Relaxed surfaces of AlTc2Ti3 (P-3m1)

Miller indices refer to the conventional cell with roughly a = 4.4 Å, c = 5.4 Å. A slab's termination, or an adsorbate's site, needn't be the most stable one. Unless it was free, the lattice is the bulk crystal's, which may come from another functional.

A (11-20) slab (5 Al, 10 Tc and 15 Ti atoms), relaxed in r2SCAN:
30
Lattice="5.4376 0 0 0 7.601 0 0 0 23.4769" pbc="T T F"
Ti 4.295 1.199 7.341
Al 0 3.8 7.274
Ti 1.142 6.402 7.341
Tc 1.7 1.335 7.491
Ti 2.719 3.8 7.472
Tc 3.738 6.266 7.491
Al 0 0 9.523
Ti 0.989 2.519 9.538
Tc 3.683 2.519 9.531
Tc 1.755 5.082 9.531
Ti 4.449 5.082 9.538
Ti 2.719 0 9.568
Tc 1.755 1.268 11.738
Ti 4.449 1.271 11.738
Al 0 3.8 11.738
Ti 2.719 3.8 11.738
Ti 0.989 6.33 11.738
Tc 3.683 6.333 11.738
Ti 2.719 0 13.908
Ti 0.989 2.519 13.939
Tc 3.683 2.519 13.946
Tc 1.755 5.082 13.946
Ti 4.449 5.082 13.939
Al 0 0 13.954
Tc 1.7 1.335 15.986
Ti 2.719 3.8 16.005
Tc 3.738 6.266 15.986
Ti 4.295 1.199 16.136
Ti 1.142 6.402 16.136
Al 0 3.8 16.203

A (10-12) slab (5 Al, 10 Tc and 15 Ti atoms), relaxed in r2SCAN:
30
Lattice="4.3884 0 0 0 9.3457 0 0 0 23.7017" pbc="T T F"
Ti 2.194 1.54 7.41
Al 0 3.194 7.383
Ti 2.194 4.87 7.519
Tc 0 6.257 7.525
Ti 2.194 7.789 7.464
Tc 0 0.072 7.637
Tc 2.194 3.151 9.538
Ti 0 4.751 9.629
Ti 0 7.83 9.594
Al 2.194 0.062 9.663
Ti 0 1.659 9.686
Tc 2.194 6.344 9.709
Tc 0 0.072 11.83
Ti 2.194 4.699 11.752
Ti 2.194 1.655 11.851
Tc 0 3.238 11.872
Al 0 6.328 11.851
Ti 2.194 7.956 11.95
Ti 0 1.65 14.015
Al 2.194 3.247 14.039
Tc 2.194 6.311 13.993
Ti 0 4.825 14.107
Ti 0 7.904 14.073
Tc 2.194 0.158 14.164
Tc 0 3.238 16.065
Ti 2.194 4.866 16.238
Tc 0 6.398 16.177
Ti 2.194 7.786 16.183
Al 0 0.115 16.319
Ti 2.194 1.77 16.292

A (21-32) slab (8 Al, 16 Tc and 24 Ti atoms), relaxed in r2SCAN:
48
Lattice="6.9876 0 0 -1.4754 10.2188 0 0 0 23.6806" pbc="T T F"
Al 2.815 2.357 7.437
Ti 4.926 4.17 7.392
Ti 0.421 0.822 7.508
Ti 2.29 7.329 7.54
Tc 4.149 8.971 7.589
Tc -0.177 5.764 7.701
Al -0.112 8.554 8.452
Ti 2.111 10.185 8.574
Tc 5.478 1.862 8.695
Ti 0.622 3.499 8.653
Tc 2.832 5.096 8.682
Ti 4.77 6.851 8.791
Tc 1.362 1.145 9.805
Ti 0.649 6.266 9.891
Ti 4.768 9.655 9.908
Ti 3.386 2.927 9.973
Al 5.527 4.577 9.98
Tc 2.654 7.998 9.997
Ti 6.285 2.259 11.147
Al 4.132 0.569 11.199
Tc 1.269 4.023 11.236
Tc 5.516 7.378 11.238
Ti 0.485 9.15 11.195
Ti 3.4 5.7 11.262
Tc 6.887 0.067 12.442
Ti 2.015 1.744 12.418
Tc 4.146 3.422 12.445
Ti 6.118 5.185 12.534
Al 1.283 6.876 12.482
Ti 3.454 8.513 12.485
Al -0.112 2.868 13.7
Ti 2.029 4.517 13.707
Tc 1.285 9.665 13.684
Ti 4.765 1.178 13.79
Ti -0.829 8.008 13.772
Tc 4.053 6.3 13.876
Ti 0.645 0.593 14.89
Tc 2.583 2.349 14.999
Ti 4.793 3.945 15.027
Tc -0.064 5.583 14.986
Ti 1.829 7.478 15.107
Al 4.051 9.109 15.229
Tc 5.592 1.681 15.98
Ti 3.125 0.116 16.14
Tc -0.21 8.693 16.092
Al 2.6 5.088 16.244
Ti 4.994 6.622 16.172
Ti 0.489 3.274 16.288

A (01-12) slab (5 Al, 10 Tc and 15 Ti atoms), relaxed in r2SCAN:
30
Lattice="4.3884 0 0 0 9.3457 0 0 0 24.9167" pbc="T T F"
Ti 0 6.589 7.471
Tc 2.194 1.974 7.634
Al 0 9.305 7.954
Ti 2.194 4.612 8.09
Tc 2.194 7.238 8.669
Ti 0 2.556 8.758
Tc 0 5.127 9.52
Ti 2.194 0.488 9.552
Al 2.194 3.079 10.243
Ti 0 7.763 10.216
Ti 2.194 5.733 10.905
Tc 0 1.023 10.965
Ti 0 3.528 11.83
Tc 2.194 8.21 11.773
Ti 2.194 1.509 12.458
Al 0 6.182 12.458
Tc 2.194 4.154 13.144
Ti 0 8.836 13.086
Tc 0 1.995 13.952
Ti 2.194 6.631 14.012
Ti 0 4.601 14.701
Al 2.194 9.285 14.673
Ti 2.194 2.531 15.365
Tc 0 7.237 15.397
Ti 0 0.462 16.159
Tc 2.194 5.126 16.248
Ti 2.194 7.751 16.827
Al 0 3.059 16.963
Tc 2.194 1.044 17.283
Ti 0 5.775 17.446

A (11-24) slab (9 Al, 18 Tc and 27 Ti atoms), relaxed in r2SCAN:
54
Lattice="7.601 0 0 0 10.3248 0 0 0 24.6082" pbc="T T F"
Ti 1.335 5.387 7.562
Tc 1.067 0.043 7.651
Al 0.078 2.938 7.669
Ti 7.494 8.008 7.777
Ti 6.405 0.545 8.077
Tc 6.517 5.645 8.113
Ti 5.086 3.48 8.505
Tc 5.163 8.572 8.612
Al 3.757 1.023 8.739
Ti 3.927 6.156 8.845
Tc 2.525 3.837 9.15
Ti 2.528 8.955 9.115
Ti 1.233 1.485 9.687
Tc 1.31 6.692 9.683
Ti 0.03 4.3 9.99
Al 0.029 9.452 10.019
Tc 6.318 1.954 10.32
Ti 6.329 7.105 10.336
Tc 5.059 4.811 10.787
Ti 5.067 9.988 10.81
Ti 3.781 2.426 11.125
Al 3.78 7.609 11.144
Tc 2.536 0.043 11.489
Ti 2.548 5.185 11.453
Tc 1.267 2.933 11.967
Ti 1.27 8.121 12.023
Ti 0 0.565 12.304
Al 0 5.728 12.304
Ti 6.331 3.334 12.585
Tc 6.334 8.523 12.641
Tc 5.065 1.087 13.12
Ti 5.053 6.27 13.156
Al 3.821 3.847 13.464
Ti 3.82 9.029 13.483
Ti 2.534 1.468 13.798
Tc 2.542 6.644 13.821
Ti 1.272 4.35 14.272
Tc 1.283 9.501 14.288
Al 7.572 2.003 14.589
Ti 7.571 7.155 14.618
Tc 6.291 4.763 14.925
Ti 6.368 9.97 14.921
Ti 5.073 2.5 15.493
Tc 5.076 7.618 15.459
Ti 3.674 5.3 15.764
Al 3.844 0.107 15.87
Tc 2.438 2.883 15.997
Ti 2.515 7.975 16.103
Ti 1.196 0.585 16.531
Tc 1.084 5.81 16.495
Ti 0.107 3.447 16.831
Al 7.523 8.517 16.939
Tc 6.534 1.087 16.958
Ti 6.266 6.068 17.046

A (12-32) slab (8 Al, 16 Tc and 24 Ti atoms), relaxed in r2SCAN:
48
Lattice="6.9876 0 0 1.4754 10.2188 0 0 0 24.3785" pbc="T T F"
Ti 3.278 3.535 7.498
Al 7.002 0.256 7.739
Tc 4.158 8.895 7.659
Ti 0.832 5.12 7.896
Ti 4.856 6.529 8.128
Tc 4.335 1.381 8.316
Tc 1.315 2.708 8.629
Ti 2.135 7.832 8.601
Al 5.605 3.927 8.858
Ti 6.362 9.083 8.987
Ti 2.174 0.243 9.371
Tc 2.855 5.299 9.354
Tc 6.946 6.583 9.793
Ti 6.182 1.484 9.963
Ti 3.527 2.813 10.305
Al 4.243 7.981 10.28
Ti 0.739 4.182 10.645
Tc 1.487 9.275 10.694
Ti 4.817 5.429 11.129
Tc 4.128 0.341 11.21
Ti 2.106 6.831 11.539
Al 1.394 1.686 11.585
Ti 6.386 8.154 11.922
Tc 5.632 3.037 11.971
Tc 2.734 4.303 12.407
Ti 3.455 9.404 12.457
Ti 6.26 0.509 12.84
Al 6.971 5.653 12.793
Ti 3.549 1.911 13.249
Tc 4.238 6.999 13.168
Ti 0.639 3.158 13.734
Tc 1.366 8.283 13.684
Ti 4.839 4.527 14.074
Al 5.598 9.577 14.098
Ti 2.184 5.855 14.416
Tc 1.42 0.756 14.585
Tc 5.51 2.041 15.024
Ti 6.192 7.097 15.007
Ti 3.48 8.476 15.391
Al 2.76 3.413 15.52
Tc 7.051 4.632 15.749
Ti 7.706 9.726 15.778
Tc 4.03 5.959 16.063
Ti 3.51 0.811 16.25
Ti 0.546 2.22 16.482
Al 1.364 7.084 16.639
Tc 5.683 8.663 16.719
Ti 5.088 3.804 16.88

A (21-30) slab (16 Al, 32 Tc and 48 Ti atoms), relaxed in r2SCAN:
96
Lattice="5.4376 0 0 0 23.2214 0 0 0 26.1916" pbc="T T F"
Al 5.435 23.109 7.421
Ti 2.717 23.147 7.551
Ti 4.308 20.618 7.847
Ti 4.499 9.134 7.932
Tc 1.741 20.813 7.996
Tc 1.606 9.034 8.118
Ti 1.124 6.713 8.324
Ti 1.136 18.314 8.316
Tc 3.759 6.633 8.457
Tc 3.754 18.195 8.476
Al 0.051 4.177 8.71
Al 5.434 15.75 8.705
Ti 2.771 4.205 8.858
Ti 2.715 15.772 8.904
Tc 1.769 1.658 9.222
Ti 4.386 1.668 9.222
Ti 4.291 13.201 9.196
Tc 1.77 13.407 9.311
Ti 0.997 10.807 9.675
Tc 3.712 10.761 9.788
Ti 1.014 22.381 9.788
Tc 3.694 22.376 9.751
Al 0.004 19.897 10.234
Al 0.055 8.314 10.277
Ti 2.746 8.301 10.265
Ti 2.725 19.896 10.284
Tc 1.783 5.808 10.701
Ti 4.476 5.84 10.693
Tc 1.754 17.431 10.706
Ti 4.45 17.418 10.707
Ti 1.023 3.312 11.135
Tc 3.696 3.321 11.137
Ti 0.985 14.903 11.158
Tc 3.676 14.908 11.157
Al 5.413 0.845 11.638
Ti 2.69 12.426 11.627
Al 5.399 12.436 11.615
Ti 2.71 0.843 11.653
Tc 1.748 9.957 12.148
Ti 4.441 9.955 12.162
Tc 1.755 21.555 12.167
Ti 4.448 21.558 12.169
Ti 1.02 7.465 12.65
Tc 3.707 7.463 12.649
Ti 0.992 19.053 12.642
Tc 3.685 19.068 12.659
Al 0.011 4.986 13.085
Ti 2.732 4.981 13.084
Ti 2.706 16.581 13.108
Al 5.427 16.577 13.106
Tc 1.753 2.495 13.532
Ti 4.445 2.51 13.549
Tc 1.731 14.099 13.542
Ti 4.418 14.098 13.542
Ti 0.99 0.004 14.022
Tc 3.682 0.008 14.025
Ti 0.997 11.608 14.03
Tc 3.689 11.606 14.044
Ti 2.727 20.72 14.538
Al 0.039 9.127 14.576
Ti 2.748 9.137 14.565
Al 0.025 20.718 14.554
Tc 1.761 6.655 15.035
Ti 4.453 6.659 15.034
Tc 1.741 18.242 15.055
Ti 4.414 18.251 15.057
Ti 0.988 4.144 15.484
Tc 3.684 4.132 15.486
Ti 0.961 15.723 15.498
Tc 3.655 15.755 15.49
Ti 2.713 1.666 15.908
Al 5.382 13.249 15.915
Ti 2.692 13.262 15.927
Al 5.434 1.666 15.957
Tc 1.725 10.802 16.404
Tc 1.743 22.408 16.441
Ti 4.423 22.404 16.404
Ti 4.44 10.756 16.516
Tc 3.668 8.156 16.881
Ti 1.147 8.361 16.996
Ti 1.052 19.895 16.969
Tc 3.668 19.905 16.969
Ti 2.723 5.79 17.288
Ti 2.667 17.358 17.333
Al 0.003 5.813 17.486
Al 5.387 17.386 17.482
Tc 1.684 3.368 17.716
Tc 1.679 14.929 17.735
Ti 4.302 3.249 17.875
Ti 4.314 14.85 17.867
Tc 3.832 12.529 18.073
Tc 3.697 0.749 18.195
Ti 1.13 0.945 18.345
Ti 0.938 12.429 18.259
Ti 2.72 21.637 18.64
Al 0.003 21.675 18.77

A (11-23) slab (16 Al, 32 Tc and 48 Ti atoms), relaxed in r2SCAN:
96
Lattice="9.3457 0 0 3.1638 13.8882 0 0 0 25.8794" pbc="T T F"
Ti 1.309 0.792 7.508
Ti 2.833 12.296 7.583
Ti 6.09 5.421 7.661
Al 3.291 5.401 8.047
Al 9.472 12.431 8.043
Tc 8.38 0.796 8.105
Tc 5.191 7.764 8.196
Tc 1.167 3.28 8.33
Tc 7.289 10.282 8.349
Ti 9.949 5.718 8.689
Ti 6.819 12.659 8.686
Ti 5.901 1.243 8.795
Ti 7.926 3.421 8.785
Ti 2.822 8.129 8.781
Ti 4.778 10.379 8.792
Al 3.23 1.458 9.342
Al 9.434 8.356 9.309
Tc 5.302 3.767 9.391
Tc 11.486 10.688 9.385
Tc 7.451 6.018 9.537
Tc 4.304 13.001 9.479
Ti 0.583 1.664 10.148
Ti 4.765 6.275 10.145
Ti 6.809 8.587 10.085
Ti 8.919 10.906 10.205
Ti 11.006 13.186 10.15
Ti 2.72 3.981 10.267
Tc 2.127 6.483 10.77
Al 6.316 11.138 10.846
Tc 8.384 13.455 10.753
Tc 7.376 1.898 10.88
Al 9.425 4.214 10.88
Tc 4.269 8.835 10.898
Ti 4.755 2.12 11.512
Ti 6.788 4.407 11.491
Ti 10.984 9.061 11.513
Ti 3.68 11.337 11.472
Ti 8.983 6.79 11.593
Ti 5.901 13.729 11.608
Tc 2.132 2.335 12.236
Tc 8.379 9.273 12.22
Al 0.086 0.027 12.253
Tc 4.282 4.664 12.324
Al 6.337 6.993 12.269
Tc 10.523 11.609 12.295
Ti 6.774 0.238 12.843
Ti 3.682 7.177 12.859
Ti 7.911 11.838 12.915
Ti 8.972 2.611 13.036
Ti 1.653 4.899 12.964
Ti 5.883 9.56 13.02
Tc 4.269 0.514 13.644
Al 6.314 2.822 13.626
Tc 8.387 5.128 13.584
Al 3.228 9.744 13.611
Tc 5.282 12.073 13.555
Tc 10.531 7.464 13.66
Ti 3.664 3.008 14.272
Ti 9.927 9.948 14.286
Ti 1.646 0.729 14.367
Ti 5.884 5.4 14.407
Ti 7.926 7.676 14.366
Ti 12.122 12.33 14.388
Tc 8.37 0.951 15
Al 3.248 5.599 15.033
Tc 5.295 7.902 14.982
Al 9.485 12.523 14.999
Tc 1.18 3.282 15.127
Tc 7.437 10.254 15.11
Ti 6.844 12.756 15.613
Ti 5.817 1.185 15.731
Ti 7.904 3.551 15.729
Ti 9.991 5.831 15.674
Ti 4.799 10.462 15.735
Ti 2.755 8.15 15.795
Tc 11.458 10.719 16.343
Tc 5.26 3.736 16.401
Al 3.17 1.391 16.538
Tc 7.424 6.049 16.495
Tc 4.263 12.97 16.489
Al 9.476 8.382 16.571
Ti 0.499 1.606 17.085
Ti 4.787 6.358 17.087
Ti 6.742 8.608 17.099
Ti 10.984 13.316 17.094
Ti 2.745 4.078 17.193
Ti 8.961 11.02 17.191
Tc 2.275 6.455 17.53
Tc 8.397 13.457 17.55
Tc 4.374 8.973 17.683
Tc 7.366 2.053 17.774
Al 9.438 4.306 17.836
Al 6.273 11.336 17.833
Ti 3.474 11.316 18.218
Ti 6.732 4.442 18.297
Ti 5.091 2.057 18.372

A (31-40) slab (10 Al, 20 Tc and 30 Ti atoms), relaxed in r2SCAN:
60
Lattice="5.4376 0 0 0 15.8227 0 0 0 24.8893" pbc="T T F"
Ti 4.507 13.408 7.454
Tc 1.609 13.321 7.649
Al 5.427 4.178 7.767
Ti 2.701 4.226 7.885
Ti 1.125 11.026 8.066
Tc 3.759 10.959 8.212
Ti 4.283 1.72 8.334
Tc 1.792 1.971 8.456
Al 0.049 8.534 8.689
Ti 2.765 8.584 8.839
Ti 1.005 15.233 9.042
Tc 3.724 15.188 9.156
Tc 1.756 6.099 9.422
Ti 4.377 6.091 9.432
Ti 2.75 12.787 9.849
Al 0.057 12.801 9.86
Tc 3.679 3.647 10.14
Ti 1.007 3.65 10.179
Tc 1.785 10.341 10.526
Ti 4.482 10.372 10.511
Ti 2.693 1.194 10.85
Al 5.402 1.22 10.822
Ti 1.021 7.892 11.19
Tc 3.695 7.906 11.201
Tc 1.752 14.606 11.579
Ti 4.45 14.611 11.589
Ti 2.699 5.486 11.916
Al 5.408 5.491 11.915
Ti 1.022 12.17 12.29
Tc 3.708 12.169 12.3
Tc 1.729 3.045 12.589
Ti 4.416 3.044 12.599
Al 0.03 9.723 12.974
Ti 2.739 9.728 12.973
Ti 0.988 0.604 13.3
Tc 3.686 0.608 13.311
Tc 1.743 7.309 13.688
Ti 4.416 7.323 13.7
Ti 2.744 14.02 14.04
Al 0.036 13.994 14.067
Ti 0.956 4.842 14.378
Tc 3.652 4.873 14.364
Tc 1.759 11.567 14.749
Ti 4.43 11.564 14.71
Ti 2.688 2.427 15.04
Al 5.381 2.413 15.03
Ti 1.06 9.123 15.458
Tc 3.682 9.115 15.467
Tc 1.714 0.026 15.733
Ti 4.432 15.804 15.847
Ti 2.672 6.63 16.05
Al 5.388 6.68 16.2
Tc 3.646 13.243 16.434
Ti 1.155 13.494 16.555
Tc 1.679 4.255 16.677
Ti 4.313 4.188 16.824
Ti 2.737 10.988 17.004
Al 0.011 11.036 17.122
Tc 3.829 1.893 17.24
Ti 0.931 1.806 17.435

A (21-30) slab (8 Al, 16 Tc and 24 Ti atoms), relaxed in r2SCAN with the first 20 atoms held:
48
Lattice="5.4376 0 0 0 11.6107 0 0 0 25.7128" pbc="T T F"
Tc 1.75 5.805 10.702
Ti 4.435 5.805 10.702
Ti 1.003 3.317 11.181
Tc 3.688 3.317 11.181
Al 0 0.829 11.659
Ti 2.719 0.829 11.659
Tc 1.75 9.952 12.138
Ti 4.435 9.952 12.138
Ti 1.003 7.464 12.617
Tc 3.688 7.464 12.617
Al 0 4.976 13.096
Ti 2.719 4.976 13.096
Tc 1.75 2.488 13.575
Ti 4.435 2.488 13.575
Ti 1.003 0 14.053
Tc 3.688 0 14.053
Al 0 9.123 14.532
Ti 2.719 9.123 14.532
Tc 1.75 6.635 15.011
Ti 4.435 6.635 15.011
Al 5.423 11.507 7.411
Ti 2.707 11.55 7.542
Ti 4.299 9.011 7.828
Tc 1.738 9.213 7.975
Ti 1.147 6.698 8.295
Tc 3.739 6.578 8.46
Al 0.035 4.17 8.712
Ti 2.742 4.163 8.876
Tc 1.763 1.663 9.243
Ti 4.381 1.661 9.246
Tc 3.686 10.769 9.735
Ti 1.007 10.773 9.774
Al 0 8.283 10.213
Ti 2.719 8.286 10.261
Ti 0.973 4.118 15.503
Tc 3.667 4.14 15.482
Al 5.394 1.637 15.938
Ti 2.698 1.651 15.953
Tc 1.72 10.797 16.397
Ti 4.435 10.747 16.512
Tc 3.659 8.149 16.846
Ti 1.132 8.347 16.958
Ti 2.708 5.77 17.282
Al 5.431 5.821 17.455
Tc 1.686 3.327 17.737
Ti 4.34 3.248 17.87
Tc 3.841 0.928 18.089
Ti 0.943 0.822 18.276

A (0001) slab (6 Al, 12 Tc and 18 Ti atoms), relaxed in r2SCAN:
36
Lattice="4.3884 0 0 0 7.601 0 0 0 31.0129" pbc="T T F"
Al 0 7.589 7.563
Ti 2.194 1.382 8.438
Ti 0 4.954 8.399
Tc 2.194 6.385 9.07
Tc 0 2.485 9.21
Ti 2.194 3.835 9.996
Ti 0 7.573 10.123
Tc 0 5.066 10.99
Tc 2.194 1.262 11.052
Ti 0 2.539 11.81
Ti 2.194 6.333 11.79
Al 0 -0.001 12.822
Al 2.194 3.805 12.761
Ti 2.194 1.273 13.805
Ti 0 5.063 13.799
Tc 0 2.535 14.539
Tc 2.194 6.335 14.537
Ti 2.194 3.806 15.491
Ti 0 7.595 15.522
Tc 2.194 1.266 16.474
Tc 0 5.067 16.476
Ti 0 2.527 17.208
Ti 2.194 6.338 17.214
Al 2.194 3.801 18.191
Al 0 7.596 18.252
Ti 2.194 1.261 19.203
Ti 0 5.069 19.223
Tc 0 2.538 19.961
Tc 2.194 6.336 20.023
Ti 2.194 3.829 20.89
Ti 0 7.567 21.017
Tc 2.194 1.315 21.803
Tc 0 5.016 21.943
Ti 0 2.419 22.575
Ti 2.194 6.448 22.614
Al 2.194 3.813 23.45

A (12-31) slab (16 Al, 32 Tc and 48 Ti atoms), relaxed in r2SCAN:
96
Lattice="9.3457 0 0 0.1456 13.9744 0 0 0 25.8426" pbc="T T F"
Al 3.214 11.006 7.416
Tc 6.205 11.187 7.592
Tc 0.196 11.297 7.698
Ti 7.908 13.086 8.022
Ti 4.818 13.145 8.141
Ti 1.755 13.35 8.148
Ti 4.67 6.341 8.239
Ti 7.899 6.321 8.158
Ti 1.704 6.581 8.158
Al 6.341 8.443 8.591
Al 6.262 1.381 8.698
Tc 9.274 1.308 8.834
Tc 9.335 8.208 8.803
Tc 3.289 8.375 8.784
Tc 3.235 1.377 8.87
Ti 1.545 3.336 9.298
Ti 1.593 10.379 9.42
Ti 7.877 3.476 9.513
Ti 4.755 3.59 9.453
Ti 7.893 10.514 9.496
Ti 4.872 10.562 9.486
Tc 3.143 5.555 10.098
Tc 6.349 5.631 10.078
Al 0.135 5.585 10.175
Tc 3.223 12.548 10.153
Al 0.157 12.558 10.152
Tc 6.422 12.645 10.183
Ti 1.575 0.715 10.822
Ti 4.618 0.665 10.801
Ti 7.898 0.78 10.839
Ti 4.731 7.652 10.816
Ti 1.662 7.706 10.867
Ti 7.928 7.761 10.852
Al 3.133 2.829 11.491
Tc 6.234 2.796 11.486
Tc 0.107 2.879 11.505
Al 3.239 9.817 11.541
Tc 6.311 9.752 11.538
Tc 0.151 9.851 11.571
Ti 7.812 4.846 12.217
Ti 4.762 4.904 12.223
Ti 7.882 11.847 12.213
Ti 4.814 11.923 12.249
Ti 1.7 4.99 12.271
Ti 1.757 11.978 12.254
Al 6.26 0.041 12.886
Tc 9.33 -0.001 12.913
Tc 3.167 0.093 12.944
Tc 9.415 6.959 12.899
Tc 3.252 7.052 12.93
Al 6.322 7.01 12.957
Ti 1.536 2.061 13.572
Ti 7.821 2.147 13.62
Ti 4.77 2.206 13.625
Ti 1.625 9.048 13.589
Ti 7.914 9.103 13.594
Ti 4.846 9.179 13.63
Tc 3.13 4.172 14.338
Al 0.144 11.209 14.301
Tc 3.231 11.175 14.271
Tc 6.417 11.274 14.305
Al 0.104 4.222 14.351
Tc 6.348 4.255 14.356
Ti 1.661 6.336 15.021
Ti 4.684 6.272 15.004
Ti 7.964 6.386 15.041
Ti 1.72 13.32 14.976
Ti 4.8 13.265 14.991
Ti 7.997 13.374 15.026
Tc 0.094 1.496 15.744
Al 3.102 1.466 15.668
Tc 6.306 8.381 15.66
Tc 0.159 8.478 15.689
Al 3.225 8.468 15.69
Tc 6.234 1.421 15.764
Ti 4.706 3.575 16.33
Ti 4.835 10.512 16.346
Ti 7.827 3.461 16.39
Ti 7.856 10.464 16.356
Ti 1.789 10.647 16.423
Ti 1.692 3.716 16.545
Tc 3.308 5.743 17.009
Tc 9.348 5.674 16.972
Tc 3.393 12.818 17.04
Al 6.321 5.671 17.145
Tc 9.439 12.651 17.059
Al 6.387 12.583 17.251
Ti 7.912 0.71 17.603
Ti 1.533 0.47 17.684
Ti 4.684 0.731 17.684
Ti 1.627 7.676 17.694
Ti 7.91 7.881 17.702
Ti 4.82 7.94 17.821
Tc 3.186 9.729 18.144
Tc 6.522 9.839 18.251
Al 0.168 10.02 18.426
